Relaxed point defects in BaTm2O4 (Cmcm)

Each is one defect in a periodic cell, named by the atoms that it adds and removes. Nearby atoms may have rearranged, and its site needn't be the most stable one. Unless it was free, the lattice is the bulk crystal's, which may come from another functional.

Na in place of one Ba atom (Ba19NaO80Tm40, charge -1), relaxed in r2SCAN:
140
Lattice="-11.7931 -5.5484 0 -6.7389 0 11.3069 -10.1084 11.0967 0" pbc="T T T"
O -13.492 -0.007 0.004
O -10.091 -0.006 0.005
O -6.726 0.001 -0.001
O -15.167 5.546 0.003
O -11.797 5.541 0.001
O -5.062 5.548 0.001
Tm -15.152 -1.5 0.794
Tm -8.423 -1.497 0.799
Tm -5.042 -1.491 0.801
Tm -10.11 4.048 0.791
Tm -6.733 4.05 0.791
Tm -20.241 4.067 0.809
Tm -16.866 4.058 0.799
Tm -13.486 4.05 0.792
Tm -11.776 9.616 0.809
Tm -11.789 -1.592 0.877
O -13.49 -2.902 1.137
O -10.09 -2.9 1.14
O -18.545 2.664 1.139
O -15.174 2.666 1.134
O -11.796 2.662 1.138
O -8.417 2.664 1.133
O -5.05 2.663 1.128
O -16.842 8.216 1.136
O -13.471 8.214 1.142
O -10.111 8.197 1.137
Na -11.794 -4.611 2.842
O -15.159 -0.747 2.825
O -11.785 -0.691 2.827
O -8.41 -0.742 2.829
O -5.026 -0.745 2.828
Ba -16.848 1.254 2.826
Ba -13.476 1.257 2.825
Ba -10.083 1.258 2.826
Ba -6.684 1.255 2.827
Ba -3.231 1.259 2.825
O -20.275 4.811 2.829
O -16.876 4.798 2.828
O -13.492 4.795 2.827
O -10.113 4.792 2.826
O -6.738 4.799 2.825
Ba -18.668 6.805 2.829
Ba -15.215 6.802 2.828
Ba -11.812 6.8 2.827
Ba -8.432 6.8 2.827
O -11.736 10.361 2.829
O -16.842 -2.882 4.519
O -13.486 -2.903 4.515
O -10.089 -2.902 4.518
O -21.905 2.648 4.519
O -18.546 2.662 4.518
O -15.175 2.665 4.518
O -11.796 2.662 4.514
O -8.417 2.667 4.517
O -16.843 8.214 4.523
O -13.472 8.212 4.516
Tm -11.786 -1.592 4.778
Tm -20.241 4.066 4.848
Tm -11.777 9.615 4.847
Tm -15.149 -1.5 4.857
Tm -8.423 -1.498 4.857
Tm -13.487 4.049 4.86
Tm -10.11 4.049 4.862
Tm -16.868 4.057 4.857
Tm -6.733 4.052 4.86
Tm -15.152 9.606 4.855
O -13.491 -0.006 5.647
O -10.091 -0.005 5.647
O -16.854 0.001 5.651
O -6.727 0.002 5.654
O -25.262 5.542 5.661
O -21.901 5.503 5.734
O -18.538 5.541 5.659
O -15.167 5.544 5.653
O -11.798 5.541 5.654
O -8.427 5.544 5.655
Tm -16.838 -4.054 6.444
Tm -13.465 -4.068 6.437
Tm -15.165 1.485 6.443
Tm -11.792 1.455 6.42
Tm -8.421 1.488 6.443
Tm -20.221 7.028 6.439
Tm -16.85 7.043 6.447
Tm -13.478 7.043 6.446
Tm -21.904 1.491 6.452
Tm -18.538 1.49 6.451
O -15.157 -2.665 6.79
O -11.789 -2.676 6.777
O -20.221 2.875 6.792
O -16.853 2.88 6.79
O -13.478 2.871 6.782
O -10.112 2.873 6.782
O -6.735 2.885 6.791
O -18.529 8.428 6.793
O -15.16 8.431 6.791
O -11.795 8.425 6.791
O -16.84 -4.794 8.478
Ba -20.217 -1.271 8.494
Ba -16.847 -1.267 8.497
Ba -13.475 -1.265 8.467
Ba -10.104 -1.263 8.468
O -21.907 0.734 8.482
O -18.536 0.743 8.488
O -15.164 0.743 8.479
O -11.793 0.745 8.47
O -8.427 0.752 8.476
Ba -25.27 4.296 8.481
Ba -21.903 4.298 8.474
Ba -18.539 4.274 8.491
Ba -15.166 4.283 8.479
Ba -11.795 4.271 8.467
O -23.587 6.301 8.486
O -20.209 6.295 8.487
O -16.848 6.283 8.479
O -13.481 6.287 8.479
Ba -16.846 9.849 8.49
O -18.529 -2.677 10.186
O -15.16 -2.666 10.172
O -11.789 -2.663 10.171
O -23.593 2.882 10.172
O -20.217 2.871 10.177
O -16.851 2.87 10.176
O -13.476 2.879 10.166
O -10.105 2.878 10.167
O -18.532 8.427 10.173
O -15.166 8.426 10.171
Tm -16.853 -4.067 10.527
Tm -21.906 1.487 10.514
Tm -18.534 1.455 10.539
Tm -15.16 1.484 10.516
Tm -11.785 1.488 10.511
Tm -8.411 1.477 10.525
Tm -23.588 7.045 10.519
Tm -20.215 7.046 10.517
Tm -16.851 7.041 10.509
Tm -13.484 7.041 10.513
O -16.846 11.052 11.229
O -10.101 -0.006 11.301
O -25.277 5.542 11.304
O -15.167 5.542 11.303

Na in place of one Ba atom (Ba19NaO80Tm40, charge +1), relaxed in r2SCAN:
140
Lattice="-11.7931 -5.5484 0 -6.7389 0 11.3069 -10.1084 11.0967 0" pbc="T T T"
O -13.486 -0.008 0.006
O -10.095 -0.011 0
O -6.712 -0.013 0.013
O -3.313 -0.017 0.031
O -18.588 5.536 0.032
O -5.069 5.549 0.014
O -15.176 5.551 0.02
Tm -20.287 4.025 0.666
Tm -11.733 9.574 0.669
Tm -15.143 -1.504 0.797
Tm -11.786 -1.542 0.83
Tm -8.427 -1.498 0.797
Tm -5.039 -1.493 0.806
Tm -13.487 4.036 0.799
Tm -10.104 4.025 0.794
Tm -6.723 4.03 0.801
Tm -16.88 4.058 0.802
O -10.114 -2.906 1.148
O -8.411 2.649 1.133
O -15.192 2.67 1.145
O -11.797 2.651 1.133
O -10.112 8.165 1.094
O -13.459 -2.908 1.151
O -5.019 2.64 1.157
O -18.606 2.704 1.154
O -16.854 8.206 1.169
O -13.415 8.255 1.162
Na -11.79 -3.951 2.84
O -15.157 -0.751 2.825
O -8.402 -0.761 2.828
O -11.784 -0.734 2.828
O -4.918 -0.732 2.829
Ba -16.85 1.243 2.826
Ba -13.469 1.245 2.828
Ba -10.087 1.245 2.827
Ba -6.68 1.234 2.826
Ba -3.182 1.256 2.828
O -16.982 4.827 2.828
O -13.504 4.793 2.827
O -10.115 4.771 2.824
O -6.738 4.796 2.823
O -22.67 4.885 2.829
O -21.139 4.887 2.827
Ba -18.717 6.808 2.826
Ba -15.217 6.784 2.826
Ba -11.804 6.763 2.826
Ba -8.44 6.765 2.825
O -16.81 -2.904 4.491
O -13.459 -2.909 4.509
O -10.116 -2.908 4.51
O -18.607 2.708 4.494
O -15.191 2.67 4.508
O -11.798 2.653 4.518
O -8.411 2.655 4.511
O -16.853 8.201 4.49
O -13.417 8.249 4.499
O -21.908 2.618 4.557
Tm -11.786 -1.538 4.828
Tm -6.723 4.034 4.847
Tm -15.148 9.601 4.848
Tm -15.141 -1.5 4.854
Tm -8.428 -1.5 4.855
Tm -13.487 4.035 4.857
Tm -10.106 4.027 4.856
Tm -16.879 4.056 4.854
Tm -20.288 4.025 4.987
Tm -11.736 9.573 4.987
O -16.859 0.002 5.639
O -6.712 -0.015 5.64
O -25.213 5.53 5.626
O -18.589 5.537 5.62
O -15.175 5.551 5.631
O -13.486 -0.007 5.65
O -10.094 -0.013 5.652
O -11.801 5.538 5.661
O -8.425 5.537 5.659
O -21.903 5.461 5.849
Tm -16.833 -4.054 6.433
Tm -18.53 1.47 6.44
Tm -15.167 1.485 6.437
Tm -11.792 1.469 6.438
Tm -8.419 1.487 6.436
Tm -16.852 7.039 6.428
Tm -13.488 7.018 6.441
Tm -13.463 -4.057 6.464
Tm -21.905 1.433 6.475
Tm -20.227 7.035 6.46
O -15.153 -2.665 6.783
O -11.79 -2.669 6.795
O -20.236 2.877 6.799
O -16.871 2.88 6.768
O -13.484 2.872 6.781
O -10.106 2.872 6.783
O -6.719 2.872 6.774
O -18.53 8.42 6.78
O -15.155 8.417 6.76
O -11.786 8.424 6.8
Ba -16.847 9.859 8.443
O -16.823 -4.802 8.46
Ba -20.212 -1.276 8.485
Ba -16.846 -1.259 8.482
Ba -13.478 -1.256 8.484
Ba -10.11 -1.26 8.462
O -21.914 0.725 8.5
O -11.786 0.743 8.485
O -8.431 0.749 8.466
O -18.543 0.754 8.467
O -15.164 0.75 8.473
Ba -25.271 4.287 8.478
Ba -21.904 4.305 8.517
Ba -18.537 4.262 8.499
Ba -15.16 4.264 8.473
Ba -11.798 4.263 8.481
O -23.6 6.297 8.509
O -20.198 6.302 8.51
O -16.848 6.267 8.453
O -13.486 6.301 8.477
O -18.528 -2.669 10.17
O -15.161 -2.667 10.181
O -11.786 -2.672 10.201
O -23.613 2.878 10.193
O -20.224 2.867 10.183
O -16.844 2.866 10.172
O -13.458 2.866 10.181
O -10.1 2.875 10.177
O -18.522 8.428 10.163
O -15.18 8.425 10.157
Tm -16.856 -4.056 10.5
Tm -21.907 1.483 10.528
Tm -18.533 1.463 10.524
Tm -15.156 1.479 10.514
Tm -11.778 1.484 10.521
Tm -8.406 1.487 10.504
Tm -20.225 7.028 10.529
Tm -16.853 6.983 10.481
Tm -13.477 7.016 10.515
Tm -23.593 7.051 10.533
O -16.846 11.009 11.117
O -18.536 5.536 11.299
O -15.164 5.534 11.292

Sr in place of one Tm atom (Ba10O40SrTm19, charge +1), loosely relaxed in r2SCAN:
70
Lattice="-8.4236 -5.5484 0 8.4236 -5.5484 0 0 0 11.3069" pbc="T T T"
O 5.09 -5.599 0.013
O 0.032 -0.032 0.03
O -5.042 -5.584 0.066
O -1.348 -4.99 0.545
Sr 0.012 -7.057 0.829
Tm 3.391 -7.07 0.813
Tm -1.65 -1.502 0.78
Tm 1.709 -1.46 0.795
Tm -3.42 -7.184 0.904
O -1.797 -8.623 1.241
O 1.823 -8.571 1.204
O 3.336 -2.959 1.209
O -3.34 -2.873 1.194
O 0.067 -2.859 1.169
Ba 0.023 -9.919 2.842
Ba -5.024 -4.346 2.849
Ba 1.704 -4.186 2.828
O -6.681 -6.36 2.872
O 6.766 -6.405 2.875
O -3.172 -6.265 2.864
O 3.209 -6.302 2.856
Ba 5.076 -4.434 2.889
Ba -1.694 -4.089 2.957
O -1.59 -8.399 4.543
O 1.636 -8.4 4.542
O 3.395 -2.894 4.513
O -3.365 -2.858 4.556
O 0.045 -2.887 4.575
Tm -3.331 -7.055 4.865
Tm 3.363 -7.05 4.884
Tm -1.649 -1.476 4.947
Tm 1.723 -1.495 4.92
Tm 0.026 -7.125 5.181
O -8.404 -5.556 5.693
O -1.63 -5.566 5.681
O 1.673 -5.569 5.687
O -5.023 -5.549 5.671
O 5.091 -5.546 5.659
Tm -1.697 -9.654 6.489
Tm 1.75 -9.652 6.496
Tm -3.347 -4.057 6.49
Tm 3.388 -4.06 6.477
Tm 0.033 -4.047 6.508
O -3.341 -8.233 6.781
O 3.374 -8.224 6.799
O -1.657 -2.674 6.824
O 1.725 -2.671 6.832
O 0.031 -8.243 6.887
Ba -5.001 -6.814 8.54
Ba -1.682 -6.84 8.481
Ba 5.081 -6.849 8.528
O -6.686 -4.823 8.491
O -3.353 -4.762 8.501
O 0.027 -4.845 8.511
O 3.407 -4.812 8.483
O 6.737 -4.823 8.487
Ba 0.031 -1.218 8.506
Ba 1.73 -6.819 8.576
O 0.031 -8.307 10.154
O -3.341 -8.244 10.212
O 3.412 -8.247 10.206
O -1.633 -2.661 10.178
O 1.766 -2.621 10.181
Tm 3.427 -4.1 10.526
Tm 0.137 -3.984 10.491
Tm -1.665 -9.632 10.553
Tm 1.73 -9.637 10.556
Tm -3.325 -4.072 10.566
O -2.023 -5.962 10.937
O 1.831 -5.506 11.258

Sr in place of one Tm atom (Ba10O40SrTm19, atomic moments summing to 0.9 μB), relaxed in r2SCAN:
70
Lattice="-8.4236 -5.5484 0 8.4236 -5.5484 0 0 0 11.3069" pbc="T T T"
Tm -3.375 -7.046 0.759
Tm 3.38 -7.044 0.761
Tm -1.679 -1.492 0.773
Tm 1.688 -1.495 0.772
Sr 0.006 -6.979 0.864
O -1.82 -8.574 1.133
O 1.827 -8.581 1.137
O -3.363 -2.871 1.11
O 0.003 -2.901 1.129
O 3.368 -2.875 1.112
Ba -0.001 -9.842 2.795
O -6.738 -6.307 2.82
O -3.332 -6.321 2.812
O 3.338 -6.319 2.812
O 6.746 -6.307 2.82
Ba -5.024 -4.313 2.812
Ba 1.703 -4.252 2.829
Ba 5.041 -4.311 2.814
Ba -1.702 -4.243 2.83
O -0.003 -6.139 3.062
O -1.665 -8.428 4.523
O 1.671 -8.43 4.52
O -3.372 -2.871 4.517
O 0.004 -2.871 4.523
O 3.376 -2.872 4.515
Tm -3.355 -7.043 4.857
Tm 0.006 -7.023 4.945
Tm 3.362 -7.041 4.852
Tm -1.681 -1.484 4.857
Tm 1.688 -1.484 4.859
O 0.002 -11.093 5.64
O -5.051 -5.546 5.639
O 5.056 -5.545 5.64
O -1.703 -5.55 5.706
O 1.709 -5.548 5.705
Tm -1.693 -9.61 6.438
Tm 1.701 -9.611 6.434
Tm -3.363 -4.056 6.438
Tm 3.37 -4.053 6.442
Tm 0.002 -4.044 6.448
O -3.357 -8.209 6.781
O 0.004 -8.238 6.829
O 3.364 -8.21 6.779
O -1.682 -2.655 6.785
O 1.687 -2.655 6.785
Ba -5.043 -6.813 8.477
Ba -1.686 -6.78 8.491
Ba 1.694 -6.781 8.493
Ba 5.048 -6.807 8.478
O -6.724 -4.815 8.454
O -3.387 -4.78 8.459
O 0.002 -4.787 8.477
O 3.393 -4.78 8.459
O 6.734 -4.813 8.455
Ba 0.003 -1.263 8.481
O 0.005 -8.316 10.097
O -3.337 -8.197 10.137
O 3.345 -8.198 10.137
O -1.669 -2.652 10.15
O 1.677 -2.653 10.15
Tm -1.702 -9.645 10.508
Tm 1.711 -9.642 10.509
Tm 3.371 -4.053 10.496
Tm -3.362 -4.05 10.497
Tm 0.005 -4.05 10.506
O -1.814 -5.483 11.234
O 1.819 -5.478 11.234
O -5.059 -5.584 11.27
O 5.065 -5.582 11.271
O 0.002 -0.023 11.297

Sr in place of one Tm atom (Ba20O80SrTm39, charge -1), relaxed in r2SCAN:
140
Lattice="-11.7931 -5.5484 0 -6.7389 0 11.3069 -10.1084 11.0967 0" pbc="T T T"
O -15.156 5.549 0.002
O -11.794 5.552 0.009
O -8.437 5.559 0.003
Tm -15.162 -1.508 0.79
Tm -8.419 -1.51 0.788
Tm -5.054 -1.492 0.787
Tm -20.222 4.062 0.798
Tm -16.858 4.061 0.79
Tm -13.483 4.058 0.795
Tm -10.106 4.06 0.796
Tm -6.732 4.067 0.792
Tm -11.798 9.608 0.796
Sr -11.79 -1.446 0.881
O -18.539 2.661 1.142
O -15.171 2.684 1.123
O -11.793 2.661 1.139
O -8.414 2.691 1.131
O -5.072 2.667 1.14
O -16.83 8.203 1.133
O -13.475 8.204 1.143
O -10.112 8.21 1.141
O -13.634 -3.022 1.158
O -9.952 -3.025 1.153
Ba -11.794 -4.273 2.812
O -8.432 -0.752 2.831
O -5.07 -0.768 2.83
O -15.155 -0.743 2.83
Ba -3.389 1.245 2.85
Ba -16.843 1.262 2.823
Ba -6.74 1.253 2.82
O -20.224 4.799 2.833
O -16.835 4.788 2.832
O -13.476 4.804 2.831
O -10.107 4.805 2.834
O -6.736 4.815 2.833
Ba -18.518 6.797 2.849
Ba -15.165 6.81 2.828
Ba -11.793 6.81 2.829
Ba -8.422 6.812 2.832
O -11.788 10.347 2.831
Ba -13.493 1.294 2.851
Ba -10.089 1.292 2.852
O -11.793 -0.561 3.074
O -16.849 -2.874 4.523
O -13.471 -2.878 4.541
O -10.122 -2.88 4.543
O -21.902 2.669 4.515
O -18.532 2.667 4.519
O -15.163 2.677 4.53
O -11.79 2.69 4.536
O -8.418 2.676 4.529
O -16.85 8.218 4.531
O -13.481 8.214 4.518
Tm -15.156 -1.491 4.862
Tm -11.797 -1.473 4.942
Tm -8.437 -1.491 4.866
Tm -20.22 4.06 4.861
Tm -16.848 4.057 4.864
Tm -13.476 4.07 4.868
Tm -10.101 4.068 4.87
Tm -6.733 4.061 4.864
Tm -15.17 9.606 4.866
Tm -11.796 9.609 4.86
O -20.216 0.011 5.657
O -16.85 0.01 5.657
O -13.506 0.002 5.723
O -10.087 0.003 5.719
O -6.737 0.005 5.65
O -3.368 0 5.65
O -21.902 5.544 5.659
O -18.533 5.546 5.661
O -15.163 5.555 5.658
O -11.793 5.561 5.653
Tm -21.901 1.501 6.444
Tm -18.53 1.499 6.45
Tm -13.479 7.049 6.449
Tm -16.847 -4.052 6.455
Tm -13.481 -4.06 6.462
Tm -15.159 1.497 6.456
Tm -11.791 1.509 6.459
Tm -8.422 1.495 6.464
Tm -20.22 7.037 6.463
Tm -16.852 7.043 6.454
O -15.163 -2.664 6.796
O -11.797 -2.693 6.847
O -20.216 2.889 6.789
O -16.852 2.893 6.794
O -13.477 2.901 6.794
O -10.105 2.898 6.797
O -6.732 2.892 6.792
O -18.535 8.427 6.798
O -15.167 8.431 6.79
O -11.794 8.437 6.785
O -16.831 -4.83 8.461
Ba -20.215 -1.251 8.497
Ba -16.846 -1.253 8.497
Ba -10.115 -1.255 8.494
Ba -13.479 -1.243 8.49
O -8.435 0.724 8.47
O -21.912 0.766 8.466
O -18.532 0.759 8.485
O -15.158 0.767 8.477
O -11.796 0.76 8.482
Ba -25.274 4.285 8.478
Ba -21.906 4.288 8.48
Ba -18.532 4.291 8.481
Ba -15.161 4.296 8.483
Ba -11.793 4.307 8.482
O -23.586 6.28 8.485
O -20.214 6.283 8.491
O -16.848 6.298 8.485
O -13.488 6.307 8.478
Ba -16.85 9.841 8.48
O -18.53 -2.755 10.096
O -15.149 -2.661 10.148
O -11.792 -2.675 10.173
O -23.614 2.904 10.168
O -20.207 2.906 10.167
O -16.856 2.908 10.17
O -13.454 2.917 10.164
O -10.115 2.896 10.15
O -18.534 8.431 10.176
O -15.173 8.437 10.177
Tm -16.847 -4.059 10.51
Tm -21.908 1.503 10.505
Tm -18.532 1.5 10.518
Tm -15.154 1.507 10.512
Tm -11.79 1.501 10.516
Tm -8.422 1.491 10.516
Tm -23.59 7.039 10.513
Tm -20.219 7.041 10.518
Tm -16.851 7.045 10.518
Tm -13.483 7.048 10.514
O -13.443 0.006 11.303
O -10.128 -0.035 11.283
O -20.352 0.074 11.254
O -16.707 0.072 11.257
O -25.25 5.516 11.286
O -11.829 5.565 11.305
O -16.848 11.073 11.305

K in place of one Ba atom (Ba9KO40Tm20, charge +1), loosely relaxed in r2SCAN:
70
Lattice="-8.4236 -5.5484 0 8.4236 -5.5484 0 0 0 11.3069" pbc="T T T"
O -5.103 -5.54 0.033
O 5.106 -5.539 0.036
Tm -1.62 -1.542 0.677
Tm 1.627 -1.541 0.677
Tm 0.002 -7.073 0.804
Tm -3.39 -7.009 0.779
Tm 3.395 -7.011 0.78
O -1.729 -8.394 1.12
O 1.732 -8.395 1.121
O 0.004 -2.959 1.062
O -3.324 -2.845 1.17
O 3.329 -2.845 1.168
K -0.001 -9.555 2.822
O -3.496 -6.265 2.824
O 0.002 -6.307 2.825
O 3.502 -6.264 2.824
Ba -1.692 -4.325 2.821
Ba 1.697 -4.326 2.822
Ba -5.161 -4.242 2.82
Ba 5.162 -4.24 2.826
O -0.759 -0.932 2.827
O 0.763 -0.922 2.821
O -1.728 -8.395 4.526
O 1.734 -8.396 4.526
O -3.323 -2.846 4.479
O 3.329 -2.846 4.478
O 0.005 -2.959 4.585
Tm 0.002 -7.076 4.843
Tm -3.39 -7.011 4.869
Tm 3.396 -7.011 4.867
Tm -1.62 -1.541 4.969
Tm 1.627 -1.542 4.97
O -5.102 -5.539 5.613
O 5.108 -5.539 5.617
O -1.698 -5.544 5.653
O 1.705 -5.544 5.656
O 0.002 -0.06 5.783
Tm -1.683 -9.591 6.433
Tm 1.69 -9.592 6.434
Tm -3.367 -4.055 6.448
Tm 3.373 -4.054 6.446
Tm 0.004 -4.122 6.464
O -3.402 -8.201 6.776
O 0.004 -8.214 6.774
O 3.408 -8.201 6.776
O -1.677 -2.662 6.796
O 1.684 -2.661 6.797
Ba -5.054 -6.787 8.477
Ba -1.692 -6.834 8.476
Ba 1.696 -6.834 8.48
Ba 5.058 -6.787 8.483
O 0.002 -4.859 8.477
O -6.702 -4.754 8.477
O -3.359 -4.787 8.478
O 3.363 -4.788 8.476
O 6.706 -4.754 8.476
Ba 0.003 -1.192 8.48
O -3.402 -8.201 10.179
O 0.001 -8.216 10.183
O 3.406 -8.203 10.179
O -1.678 -2.665 10.158
O 1.684 -2.663 10.157
Tm -1.686 -9.595 10.519
Tm 1.689 -9.592 10.521
Tm -3.369 -4.054 10.51
Tm 0.004 -4.123 10.49
Tm 3.373 -4.056 10.507
O 0 -0.06 11.175
O -1.698 -5.544 11.298
O 1.704 -5.543 11.298

K in place of one Ba atom (Ba9KO40Tm20, charge +3), loosely relaxed in r2SCAN:
70
Lattice="-8.4236 -5.5484 0 8.4236 -5.5484 0 0 0 11.3069" pbc="T T T"
O -5.069 -5.524 0.011
O -1.693 -5.534 0.016
O 1.699 -5.532 0.018
O 5.076 -5.524 0.011
Tm -1.695 -1.488 0.73
Tm 1.702 -1.487 0.732
Tm -3.354 -6.994 0.791
Tm 3.357 -6.993 0.79
Tm 0 -7.069 0.888
O -1.723 -8.398 1.139
O 1.726 -8.399 1.137
O -3.397 -2.878 1.121
O 0.003 -2.868 1.107
O 3.402 -2.878 1.121
K 0.003 -10.117 2.37
O -6.655 -6.453 2.82
O 6.661 -6.456 2.821
Ba -5.215 -4.244 2.838
Ba -1.714 -4.217 2.812
Ba 1.724 -4.216 2.811
Ba 5.219 -4.242 2.841
O -3.379 -6.271 2.852
O 3.379 -6.277 2.852
O 0 -6.199 2.901
O -0.753 -8.852 4.424
O 0.74 -8.859 4.43
O 0.002 -2.89 4.549
O -3.368 -2.833 4.526
O 3.372 -2.832 4.527
Tm -3.56 -6.851 4.886
Tm 0.002 -6.821 4.93
Tm 3.566 -6.849 4.888
Tm -1.611 -1.472 4.899
Tm 1.617 -1.474 4.894
O -1.72 -5.553 5.641
O 1.724 -5.554 5.641
O -5.09 -5.51 5.621
O 5.096 -5.508 5.621
O 0.002 -0.128 5.887
Tm -3.406 -3.989 6.435
Tm 3.411 -3.989 6.436
Tm -1.59 -9.63 6.532
Tm 1.593 -9.632 6.53
Tm 0.002 -3.994 6.49
O -3.232 -8.198 6.601
O 3.233 -8.199 6.598
O -1.711 -2.665 6.804
O 1.716 -2.664 6.802
O 0.002 -8.138 6.877
Ba -5.051 -6.787 8.513
Ba -1.689 -6.759 8.501
Ba 1.693 -6.759 8.501
Ba 5.052 -6.786 8.512
O -6.726 -4.781 8.497
O 0.003 -4.761 8.495
O 6.731 -4.784 8.498
O -3.419 -4.726 8.457
O 3.423 -4.729 8.456
Ba 0.004 -1.262 8.537
O -3.375 -8.176 10.167
O 0.002 -8.181 10.218
O 3.38 -8.176 10.167
O -1.699 -2.683 10.169
O 1.705 -2.682 10.17
Tm -1.671 -9.575 10.526
Tm 1.673 -9.576 10.527
Tm -3.389 -4.058 10.523
Tm 3.392 -4.056 10.522
Tm 0.003 -4.101 10.559
O 0.003 -0.025 11.201

K in place of one Ba atom (Ba9KO40Tm20, atomic moments summing to 0.8 μB), relaxed in r2SCAN:
70
Lattice="-8.4236 -5.5484 0 8.4236 -5.5484 0 0 0 11.3069" pbc="T T T"
Tm -1.666 -1.499 0.726
Tm 1.672 -1.501 0.725
Tm 0.001 -7.087 0.839
Tm -3.372 -7.027 0.78
Tm 3.376 -7.023 0.781
O -1.708 -8.41 1.124
O 1.712 -8.409 1.125
O -3.363 -2.873 1.125
O 0.004 -2.887 1.108
O 3.37 -2.877 1.124
K 0.004 -9.836 2.822
O -6.764 -6.398 2.825
O 6.783 -6.397 2.822
O -3.429 -6.274 2.825
O 3.429 -6.276 2.822
O -0.001 -6.241 2.824
Ba -5.158 -4.258 2.823
Ba -1.704 -4.263 2.824
Ba 1.711 -4.269 2.826
Ba 5.166 -4.266 2.824
O -1.708 -8.408 4.522
O 1.711 -8.41 4.522
O -3.365 -2.876 4.524
O 0.002 -2.888 4.54
O 3.367 -2.873 4.523
Tm 0.004 -7.085 4.808
Tm -3.37 -7.023 4.866
Tm 3.38 -7.025 4.864
Tm -1.666 -1.501 4.919
Tm 1.671 -1.498 4.925
O -5.076 -5.543 5.659
O -1.7 -5.544 5.654
O 1.702 -5.545 5.653
O 5.08 -5.544 5.656
O 0.002 -0.029 5.715
Tm -1.679 -9.594 6.437
Tm 1.683 -9.593 6.438
Tm -3.372 -4.055 6.447
Tm -0.002 -4.092 6.443
Tm 3.372 -4.059 6.446
O -3.38 -8.203 6.791
O 0.002 -8.207 6.775
O 3.38 -8.201 6.792
O -1.682 -2.679 6.805
O 1.683 -2.681 6.806
Ba -5.054 -6.794 8.477
Ba -1.683 -6.816 8.478
Ba 1.685 -6.818 8.481
Ba 5.057 -6.797 8.48
O -6.732 -4.78 8.477
O -3.368 -4.801 8.479
O 0.002 -4.821 8.478
O 3.372 -4.803 8.475
O 6.735 -4.781 8.475
Ba 0.003 -1.244 8.479
O 1.687 -2.681 10.15
O -3.377 -8.202 10.162
O 0.003 -8.208 10.179
O 3.384 -8.204 10.163
O -1.678 -2.682 10.151
Tm -1.678 -9.594 10.516
Tm 1.684 -9.595 10.517
Tm -3.37 -4.057 10.508
Tm 0.004 -4.094 10.512
Tm 3.377 -4.057 10.507
O 0.004 -0.028 11.239
O -5.075 -5.544 11.296
O -1.698 -5.545 11.303
O 1.704 -5.544 11.304
O 5.083 -5.543 11.298

K in place of one Ba atom (Ba9KO40Tm20, charge +2, atomic moments summing to 0.9 μB), loosely relaxed in r2SCAN:
70
Lattice="-8.4236 -5.5484 0 8.4236 -5.5484 0 0 0 11.3069" pbc="T T T"
O -5.097 -5.543 0.032
O 5.111 -5.543 0.033
Tm -1.613 -1.547 0.679
Tm 1.629 -1.547 0.68
Tm 0.006 -7.06 0.787
Tm -3.397 -7.008 0.77
Tm 3.413 -7.009 0.773
O -1.722 -8.398 1.11
O 1.734 -8.398 1.11
O 0.007 -2.965 1.059
O -3.322 -2.854 1.164
O 3.337 -2.854 1.163
K 0.008 -9.552 2.822
O -3.48 -6.283 2.822
O 0.007 -6.341 2.826
O 3.496 -6.282 2.822
Ba -1.68 -4.324 2.822
Ba 1.694 -4.325 2.823
Ba -5.15 -4.25 2.815
Ba 5.168 -4.249 2.819
O -0.751 -0.924 2.82
O 0.767 -0.925 2.82
O -1.719 -8.393 4.532
O 1.737 -8.394 4.532
O -3.32 -2.852 4.476
O 3.336 -2.852 4.475
O 0.007 -2.966 4.58
Tm 0.009 -7.054 4.858
Tm -3.401 -7.009 4.869
Tm 3.416 -7.007 4.867
Tm -1.611 -1.547 4.959
Tm 1.629 -1.549 4.959
O -5.095 -5.545 5.607
O 5.112 -5.545 5.611
O -1.694 -5.551 5.66
O 1.711 -5.551 5.662
O 0.008 -0.065 5.785
Tm -1.683 -9.609 6.42
Tm 1.702 -9.61 6.419
Tm -3.353 -4.058 6.438
Tm 3.369 -4.058 6.438
Tm 0.008 -4.118 6.465
O -3.389 -8.207 6.77
O 0.01 -8.228 6.765
O 3.407 -8.207 6.77
O -1.673 -2.663 6.793
O 1.689 -2.663 6.794
Ba -5.052 -6.795 8.48
Ba -1.691 -6.832 8.488
Ba 1.705 -6.833 8.487
Ba 5.068 -6.794 8.483
O 0.007 -4.868 8.473
O -3.361 -4.785 8.472
O 3.376 -4.786 8.471
O -6.696 -4.735 8.469
O 6.716 -4.734 8.469
Ba 0.009 -1.207 8.478
O -3.392 -8.207 10.178
O 0.008 -8.219 10.186
O 3.408 -8.207 10.179
O -1.672 -2.666 10.156
O 1.69 -2.666 10.156
Tm -1.683 -9.609 10.526
Tm 1.7 -9.606 10.526
Tm -3.353 -4.06 10.509
Tm 0.009 -4.122 10.483
Tm 3.37 -4.063 10.507
O 0.008 -0.062 11.165
O -1.695 -5.547 11.295
O 1.71 -5.549 11.296
